Relaxed point defects in CuCdAlS3 (Cm)

Each is one defect in a periodic cell, named by the atoms that it adds and removes. Nearby atoms may have rearranged, and its site needn't be the most stable one. Unless it was free, the lattice is the bulk crystal's, which may come from another functional.

Na in place of one Al atom (Al7Cd8Cu8NaS24, charge +1, atomic moments summing to 0.8 μB), relaxed in r2SCAN:
48
Lattice="2.3575 7.668 -5.0035 2.3575 -7.668 -5.0035 -10.4536 0 -4.975" pbc="T T T"
Cu -5.316 0.009 -14.499
S -2.879 -1.877 -11.902
S -2.881 1.881 -11.899
Al -5.134 -1.894 -11.793
Al -5.135 1.899 -11.788
Na -0.053 -0.002 -11.247
S -5.823 -3.812 -10.663
S -5.823 3.814 -10.657
S -5.845 0.001 -10.646
Cu -8.057 -3.747 -9.946
Cu -1.699 -2.092 -9.893
Cu -1.693 2.084 -9.894
Cu -8.055 3.754 -9.937
S -2.041 -0.005 -8.965
S -8.427 -5.703 -8.796
S -2.122 -4.015 -8.801
S -2.116 4.009 -8.805
S -8.426 5.714 -8.801
Cd -4.506 0.002 -8.454
Cd -4.572 -3.872 -8.409
Cd 1.913 -2.011 -8.371
Cd 1.912 2.01 -8.361
Cd -4.565 3.876 -8.41
S -5.357 -1.914 -7.027
Al -1.049 -0.002 -6.966
S 1.185 -0.003 -7.003
S -5.357 1.919 -7.029
S 1.132 -3.924 -6.887
Al -7.598 -1.957 -6.865
Al -7.597 1.957 -6.869
S 1.135 3.926 -6.882
Al -1.113 -3.819 -6.797
Al -1.109 3.815 -6.799
S -1.788 -1.845 -5.856
S -1.788 1.842 -5.857
S -8.125 0.001 -5.693
S -1.832 -5.345 -5.386
S -1.837 5.337 -5.391
Cu -4.034 -1.9 -5.172
Cu -4.031 1.903 -5.176
Cu 2.352 -0.004 -5.003
S -4.114 0.002 -3.978
S 1.765 -1.875 -3.822
S 1.768 1.876 -3.826
Cd -0.778 -1.871 -3.494
Cd -6.891 0.003 -3.472
Cd -0.776 1.868 -3.496
S -2.43 -0.001 -2.684

Na in place of one Al atom (Al15Cd16Cu16NaS48, charge -2), relaxed in r2SCAN:
96
Lattice="4.715 7.668 -10.007 -4.715 7.668 10.007 10.4536 7.668 4.975" pbc="T T T"
S 7.448 9.564 -6.96
Al 5.22 9.575 -6.874
S 4.581 7.666 -5.703
S 4.581 11.496 -5.728
Cu 2.359 3.832 -4.986
Cu 8.685 9.644 -4.99
Cu 2.358 11.501 -4.984
S 1.946 5.74 -3.83
S 1.941 9.594 -3.828
S 8.257 11.556 -3.818
Cd 5.789 11.492 -3.456
Cd 5.857 7.667 -3.444
Cd 12.21 13.415 -3.442
S 5.135 5.753 -1.95
S 5.07 13.395 -1.996
S 5.133 9.58 -1.95
S 11.51 11.519 -1.928
Al 2.844 13.43 -1.858
S 11.503 15.335 -1.942
Al 2.896 5.749 -1.833
Al 2.894 9.584 -1.832
Al 9.273 11.531 -1.847
Al 9.263 15.335 -1.82
S 2.239 3.828 -0.685
S 2.328 7.666 -0.654
S 8.653 9.578 -0.735
S 2.239 11.506 -0.684
S 8.636 13.418 -0.669
S 2.189 15.335 -0.709
S 8.635 17.251 -0.671
Cu 6.372 13.408 -0.061
Cu 0.089 7.667 0.01
Cu 6.42 9.598 -0.013
Cu 12.797 15.338 -0.003
S 5.901 15.336 0.947
S -0.476 1.916 1.146
S 6 7.668 1.121
S -0.477 13.418 1.145
S -0.414 5.755 1.156
S -0.412 9.577 1.157
S 5.986 11.492 1.151
Cd 9.883 9.596 1.535
Cd 3.568 15.334 1.544
Cd 3.526 3.795 1.581
Cd 3.545 7.667 1.613
Cd 3.525 11.539 1.582
Cd 9.9 13.471 1.605
Cd 9.892 17.188 1.611
S 9.175 7.664 3.01
S 9.158 11.488 3.027
S 2.732 13.438 3.048
S 9.158 19.186 3.026
Al 0.535 5.749 3.149
S 2.773 5.733 3.054
Al 6.945 7.667 3.129
Al 0.537 9.582 3.15
S 2.774 9.6 3.054
Al 0.504 13.425 3.133
S 9.342 15.322 3.075
Al 6.912 11.447 3.189
Al 6.911 19.223 3.192
Na 6.784 15.333 3.329
S 6.27 5.826 4.298
S -0.111 7.665 4.306
S 6.271 9.509 4.297
S -0.134 11.504 4.278
S 6.185 13.084 4.466
S 6.183 17.584 4.466
Cu 4.041 5.768 5.003
Cu 10.421 7.668 4.971
Cu 4.043 9.567 5.004
Cu 10.44 11.502 4.964
Cu 3.972 13.359 5.019
Cu 10.438 19.168 4.964
S -2.81 5.759 6.137
S -2.811 9.575 6.137
S 3.618 15.335 6.115
S 3.589 7.667 6.182
S 3.543 11.447 6.189
Cd 1.074 11.511 6.548
Cd 7.553 13.362 6.523
Cd 7.554 17.309 6.523
Cd 1.116 7.668 6.599
Cd 7.495 9.588 6.565
S 0.354 9.609 8.011
S 6.83 15.336 7.977
Al -1.871 9.571 8.149
S 6.795 11.484 8.08
Al 4.594 15.333 8.112
Al 4.558 11.471 8.16
S 3.937 13.422 9.274
Cu 1.655 9.596 9.946
Cu 8.083 15.335 9.939
Cu 1.705 13.406 9.996
S 1.272 11.511 11.159
Cd 5.17 13.402 11.542

Na in place of one Al atom (Al15Cd16Cu16NaS48, charge -1, atomic moments summing to 0.9 μB), relaxed in r2SCAN:
96
Lattice="4.715 7.668 -10.007 -4.715 7.668 10.007 10.4536 7.668 4.975" pbc="T T T"
S 7.465 9.569 -6.963
Al 5.232 9.578 -6.873
S 4.591 7.668 -5.709
S 4.591 11.5 -5.726
Cu 2.355 7.668 -4.976
Cu 8.7 9.645 -4.986
Cu 2.364 11.507 -4.989
Cu 8.76 13.436 -4.996
S 1.956 5.739 -3.836
S 1.957 9.597 -3.837
S 8.264 11.556 -3.812
Cd 5.858 7.667 -3.452
Cd 5.799 11.482 -3.46
Cd 12.213 13.422 -3.439
S 5.139 5.755 -1.956
S 5.138 9.577 -1.954
S 5.082 13.394 -1.988
S 11.517 11.524 -1.925
S 11.509 15.339 -1.937
Al 2.901 5.752 -1.838
Al 2.901 9.581 -1.838
Al 9.282 11.522 -1.842
Al 2.846 13.42 -1.85
Al 9.271 15.338 -1.809
S 2.242 3.833 -0.684
S 2.326 7.666 -0.657
S 8.66 9.572 -0.731
S 2.24 11.5 -0.685
S 8.632 13.414 -0.67
S 2.185 15.334 -0.711
S 8.637 17.265 -0.669
Cu 0.077 7.667 -0.009
Cu 6.426 9.589 -0.024
Cu 6.327 13.416 -0.037
S 5.893 15.348 0.903
S 6.001 7.67 1.122
S 5.989 11.477 1.145
S -0.472 1.92 1.151
S -0.412 5.756 1.156
S -0.413 9.58 1.155
S -0.473 13.419 1.151
Cd 9.903 9.596 1.531
Cd 3.525 15.337 1.529
Cd 3.519 3.814 1.582
Cd 3.546 7.667 1.609
Cd 3.52 11.522 1.577
Cd 9.918 13.476 1.609
Cd 9.92 17.206 1.613
S 9.185 7.672 3.007
S 9.172 11.481 3.018
S 2.751 13.435 3.042
S 9.17 19.2 3.021
S 2.779 5.743 3.06
Al 0.543 5.751 3.149
Al 6.953 7.672 3.127
Al 0.544 9.583 3.148
S 2.781 9.593 3.057
Al 0.518 13.426 3.134
S 9.33 15.34 3.065
Al 6.929 11.444 3.188
Al 6.927 19.24 3.194
Na 6.772 15.349 3.315
S 6.276 5.834 4.297
S -0.104 7.668 4.307
S 6.277 9.513 4.292
S -0.123 11.502 4.28
S 6.193 13.096 4.444
S 6.191 17.592 4.453
Cu 10.41 7.671 4.976
Cu 4.047 9.571 5.01
Cu -2.35 11.497 5.022
Cu 10.435 11.504 4.964
Cu 3.987 13.359 5.021
Cu 10.434 19.171 4.966
S -2.792 5.763 6.142
S -2.788 9.572 6.144
S 3.614 15.337 6.114
S 3.602 7.671 6.189
S 3.551 11.451 6.193
Cd 1.086 11.515 6.546
Cd 7.551 13.364 6.515
Cd 7.551 17.316 6.522
Cd 1.129 7.662 6.584
Cd 7.498 9.585 6.563
S 0.368 9.603 8.018
S 6.842 15.338 7.974
S 6.804 11.486 8.075
Al 4.606 15.338 8.105
Al -1.868 9.579 8.16
Al 4.57 11.489 8.164
S 3.944 13.436 9.276
Cu 8.085 15.335 9.935
Cu 1.622 9.61 9.953
Cu 1.709 13.421 9.981
S 1.273 11.536 11.157
Cd 5.185 13.416 11.54

Cr in place of one Al atom (Al7Cd8CrCu8S24, charge +3, atomic moments summing to 1.7 μB), relaxed in r2SCAN:
48
Lattice="2.3575 7.668 -5.0035 2.3575 -7.668 -5.0035 -10.4536 0 -4.975" pbc="T T T"
S -2.955 -1.926 -11.961
S -2.955 1.924 -11.959
Al -5.193 -1.921 -11.843
Al -5.193 1.92 -11.844
S -5.856 -3.825 -10.683
S -5.852 -0.001 -10.705
S -5.856 3.825 -10.685
Cu -1.696 -1.932 -10.01
Cu -1.691 1.925 -10.008
S -2.128 -3.846 -8.855
S -2.131 -0.004 -8.861
S -2.126 3.842 -8.858
S -8.537 -5.731 -8.848
S -8.537 -1.893 -8.815
S -8.535 1.89 -8.815
S -8.532 5.729 -8.849
Cd 1.802 -1.926 -8.455
Cd -4.61 -0.002 -8.453
Cd 1.798 1.913 -8.451
Cd -4.613 -3.816 -8.426
Cd -4.61 3.815 -8.43
S 1.086 -3.838 -6.96
S 1.086 -0.009 -6.973
S 1.086 3.825 -6.956
S -5.327 -1.897 -6.928
Al -1.157 -0.007 -6.854
S -5.327 1.896 -6.931
Al -1.154 -3.812 -6.846
Al -7.564 -1.911 -6.792
Al -7.564 1.91 -6.791
Al -1.155 3.803 -6.848
S -1.839 -5.721 -5.697
S -1.818 -1.909 -5.693
S -8.228 -0.001 -5.66
S -1.817 1.898 -5.695
S -1.839 5.713 -5.697
Cu 2.34 -3.799 -5.021
Cu -4.087 -1.895 -4.996
Cu 2.339 -0.002 -5.035
Cu -4.085 1.901 -5.003
Cu 2.342 3.796 -5.019
S -4.408 0.003 -3.799
Cd -0.568 -1.946 -3.453
Cd -0.567 1.931 -3.454
Cd -6.96 0.001 -3.414
S -1.324 -0.007 -1.939
Cr -3.537 -0.003 -1.754
Cu -0.05 -0.001 -0.043

Cr in place of one Al atom (Al7Cd8CrCu8S24, charge +1, atomic moments summing to 1.7 μB), loosely relaxed in r2SCAN:
48
Lattice="2.3575 7.668 -5.0035 2.3575 -7.668 -5.0035 -10.4536 0 -4.975" pbc="T T T"
S -2.966 -1.924 -11.957
S -2.966 1.917 -11.957
Al -5.211 -1.916 -11.847
Al -5.21 1.91 -11.847
S -5.862 -3.826 -10.683
S -5.857 -0.003 -10.69
S -5.86 3.82 -10.683
Cu -1.665 -1.933 -10.012
Cu -8.084 -0.002 -9.996
Cu -1.664 1.928 -10.014
S -2.137 -3.834 -8.852
S -2.126 -0.002 -8.859
S -2.136 3.829 -8.852
S -8.533 -5.755 -8.846
S -8.532 -1.915 -8.831
S -8.532 1.912 -8.831
S -8.534 5.75 -8.846
Cd -4.62 -3.821 -8.429
Cd 1.805 -1.921 -8.442
Cd -4.608 -0.004 -8.446
Cd 1.805 1.917 -8.442
Cd -4.619 3.813 -8.429
S 1.082 -3.83 -6.953
S 1.086 -0.002 -6.959
S 1.083 3.826 -6.953
Al -1.151 -3.78 -6.852
S -5.339 -1.903 -6.931
Al -1.15 -0.002 -6.855
S -5.338 1.895 -6.932
Al -1.151 3.776 -6.852
Al -7.582 -1.922 -6.826
Al -7.581 1.916 -6.826
S -1.825 -5.663 -5.694
S -1.819 -1.892 -5.681
S -8.228 -0.003 -5.678
S -1.818 1.888 -5.681
S -1.826 5.657 -5.692
Cu 2.356 -3.83 -5.02
Cu -4.082 -1.905 -4.993
Cu -4.08 1.901 -4.994
Cu 2.36 3.827 -5.021
S -4.429 -0.002 -3.817
Cd -0.546 -1.924 -3.427
Cd -6.96 -0.004 -3.429
Cd -0.545 1.92 -3.425
S -1.335 -0.002 -1.956
Cr -3.589 -0.004 -1.74
Cu -0.036 -0.001 -0.059

Cr in place of one Al atom (Al7Cd8CrCu8S24, charge -1, atomic moments summing to 3.3 μB), loosely relaxed in r2SCAN:
48
Lattice="2.3575 7.668 -5.0035 2.3575 -7.668 -5.0035 -10.4536 0 -4.975" pbc="T T T"
Cu -5.657 -0.002 -14.939
S -3 -1.92 -11.921
S -3 1.916 -11.92
Al -5.229 -1.93 -11.823
Al -5.229 1.924 -11.823
S -5.86 -3.859 -10.678
S -5.861 -0.003 -10.667
S -5.859 3.853 -10.679
Cu -1.653 -1.941 -10.019
Cu -1.652 1.937 -10.019
S -8.553 -1.92 -8.85
S -2.099 -0.002 -8.87
S -8.553 1.914 -8.851
S -2.129 3.827 -8.85
S -8.523 -5.747 -8.82
S -2.128 -3.831 -8.849
S -8.522 5.742 -8.82
Cd 1.788 -1.936 -8.517
Cd 1.788 1.931 -8.517
Cd -4.589 -3.872 -8.427
Cd -4.565 -0.004 -8.428
Cd -4.589 3.867 -8.427
S 1.073 -3.802 -6.961
S -5.33 -1.934 -6.971
S 1.091 -0.002 -7.001
S -5.33 1.928 -6.973
S 1.073 3.798 -6.961
Al -7.568 -1.913 -6.864
Al -1.148 0 -6.856
Al -7.568 1.908 -6.864
Al -1.17 -3.767 -6.835
Al -1.17 3.76 -6.836
S -1.823 -5.599 -5.701
S -1.817 -1.865 -5.671
S -8.18 -0.002 -5.707
S -1.819 1.862 -5.668
S -1.823 5.591 -5.701
Cu 2.353 -3.837 -5.029
Cu -4.093 -1.889 -4.995
Cu 2.344 -0.003 -5.048
Cu -4.098 1.885 -4.994
Cu 2.353 3.831 -5.03
S -4.608 -0.003 -3.88
Cd -0.585 -1.875 -3.372
Cd -7.009 -0.002 -3.413
Cd -0.585 1.872 -3.372
Cr -3.549 -0.005 -1.787
S -1.179 -0.002 -1.843

Cr in place of one Al atom (Al7Cd8CrCu8S24, charge -3, atomic moments summing to 3.3 μB), relaxed in r2SCAN:
48
Lattice="2.3575 7.668 -5.0035 2.3575 -7.668 -5.0035 -10.4536 0 -4.975" pbc="T T T"
Cu -5.634 -0.001 -14.898
S -2.994 -1.873 -11.938
S -2.992 1.864 -11.939
Al -5.216 -1.933 -11.818
Al -5.214 1.926 -11.82
Cr 0.92 -0.008 -11.419
S -5.827 -3.868 -10.672
S -5.856 -0.003 -10.663
S -5.825 3.86 -10.671
Cu -1.762 -1.97 -9.976
Cu -1.746 1.953 -9.995
S -2.176 -3.902 -8.868
S -8.468 -2.003 -8.88
S -2.066 -0.005 -8.852
S -8.474 1.998 -8.884
S -2.172 3.882 -8.872
S -8.508 -5.727 -8.797
S -8.503 5.722 -8.796
Cd 1.782 -1.898 -8.554
Cd 1.779 1.915 -8.531
Cd -4.606 -3.87 -8.378
Cd -4.523 -0.007 -8.448
Cd -4.601 3.867 -8.38
S 1.11 -3.94 -7.115
S 1.107 3.952 -7.111
S -5.312 -1.904 -6.961
S 1.108 -0.003 -6.954
S -5.315 1.897 -6.97
Al -1.125 -3.817 -6.888
Al -7.549 -1.923 -6.892
Al -7.552 1.916 -6.897
Al -1.126 3.808 -6.888
Al -1.133 -0.002 -6.794
S -1.832 -1.927 -5.793
S -1.832 1.92 -5.785
S -8.177 -0.002 -5.725
S -1.923 -5.468 -5.619
S -1.939 5.454 -5.625
Cu 2.324 -3.887 -5.153
Cu 2.326 3.885 -5.153
Cu -4.038 -1.86 -4.992
Cu 2.329 -0.003 -4.962
Cu -4.045 1.849 -5.022
S -4.422 0.001 -3.79
Cd -0.555 -1.417 -3.475
Cd -6.832 -0.005 -3.477
Cd -0.569 1.443 -3.455
S -1.467 -0.006 -1.508

Cr in place of one Al atom (Al7Cd8CrCu8S24, charge -2, atomic moments summing to 3.8 μB), relaxed in r2SCAN:
48
Lattice="2.3575 7.668 -5.0035 2.3575 -7.668 -5.0035 -10.4536 0 -4.975" pbc="T T T"
S -2.997 -1.888 -11.924
S -2.999 1.888 -11.924
Al -5.222 -1.918 -11.839
Al -5.224 1.914 -11.839
Cr 1.147 -0.004 -11.621
S -5.858 -3.856 -10.697
S -5.871 -0.002 -10.672
S -5.858 3.852 -10.697
Cu -1.733 -1.967 -9.97
Cu -1.739 1.967 -9.974
S -8.524 -1.943 -8.862
S -2.118 -0.001 -8.858
S -8.524 1.936 -8.861
S -8.532 -5.772 -8.826
S -2.155 -3.881 -8.829
S -2.155 3.878 -8.826
S -8.531 5.764 -8.826
Cd 1.774 -1.935 -8.509
Cd 1.772 1.925 -8.516
Cd -4.605 -3.895 -8.428
Cd -4.575 -0.001 -8.425
Cd -4.606 3.897 -8.429
S 1.065 -3.835 -6.964
S -5.329 -1.943 -6.993
S 1.089 -0.003 -6.98
S -5.328 1.943 -6.994
S 1.067 3.824 -6.966
Al -7.563 -1.905 -6.868
Al -1.151 -0.004 -6.852
Al -7.563 1.901 -6.868
Al -1.183 -3.822 -6.814
Al -1.182 3.816 -6.812
S -1.81 -1.881 -5.702
S -8.151 -0.002 -5.686
S -1.809 1.874 -5.702
S -1.901 -5.559 -5.615
S -1.896 5.551 -5.61
Cu 2.351 -3.868 -5.042
Cu -4.061 -1.887 -5.039
Cu -10.39 -0.004 -5.01
Cu 2.336 -0.003 -5.026
Cu -4.063 1.883 -5.044
Cu 2.35 3.86 -5.044
S -4.447 0 -3.888
Cd -0.574 -1.869 -3.419
Cd -6.818 0 -3.403
Cd -0.574 1.858 -3.418
S -1.17 -0.005 -1.933

Cr in place of one Al atom (Al7Cd8CrCu8S24, atomic moments summing to 2.5 μB), relaxed in r2SCAN:
48
Lattice="2.3575 7.668 -5.0035 2.3575 -7.668 -5.0035 -10.4536 0 -4.975" pbc="T T T"
S -2.978 -1.915 -11.96
S -2.975 1.909 -11.958
Al -5.216 -1.919 -11.845
Al -5.213 1.913 -11.844
Cr 1.09 -0.002 -11.657
S -5.857 -3.835 -10.682
S -5.858 -0.003 -10.68
S -5.855 3.83 -10.68
Cu -1.662 -1.928 -10.037
Cu -1.65 1.918 -10.039
S -2.128 -3.827 -8.86
S -2.11 -0.002 -8.87
S -2.127 3.817 -8.864
S -8.522 -5.749 -8.843
S -8.558 -1.911 -8.837
S -8.556 1.905 -8.837
S -8.525 5.746 -8.844
Cd 1.809 -1.934 -8.473
Cd 1.815 1.933 -8.464
Cd -4.599 -3.833 -8.426
Cd -4.584 -0.003 -8.434
Cd -4.597 3.826 -8.424
S 1.082 -3.812 -6.955
S 1.086 -0.002 -6.991
S 1.079 3.812 -6.951
Al -1.155 -3.746 -6.858
S -5.336 -1.911 -6.936
Al -1.151 -0.002 -6.86
S -5.334 1.905 -6.935
Al -1.158 3.743 -6.859
Al -7.58 -1.918 -6.844
Al -7.579 1.913 -6.844
S -1.812 -5.584 -5.685
S -1.823 -1.872 -5.684
S -8.217 -0.003 -5.683
S -1.823 1.868 -5.685
S -1.822 5.581 -5.689
Cu 2.36 -3.824 -5.023
Cu -4.094 -1.888 -4.98
Cu 2.354 -0.004 -5.044
Cu -4.093 1.881 -4.979
Cu 2.363 3.82 -5.02
S -4.436 -0.005 -3.791
Cd -0.584 -1.901 -3.405
Cd -6.927 -0.004 -3.437
Cd -0.581 1.899 -3.405
S -1.34 0 -1.925
Cu -0.011 0 -0.047
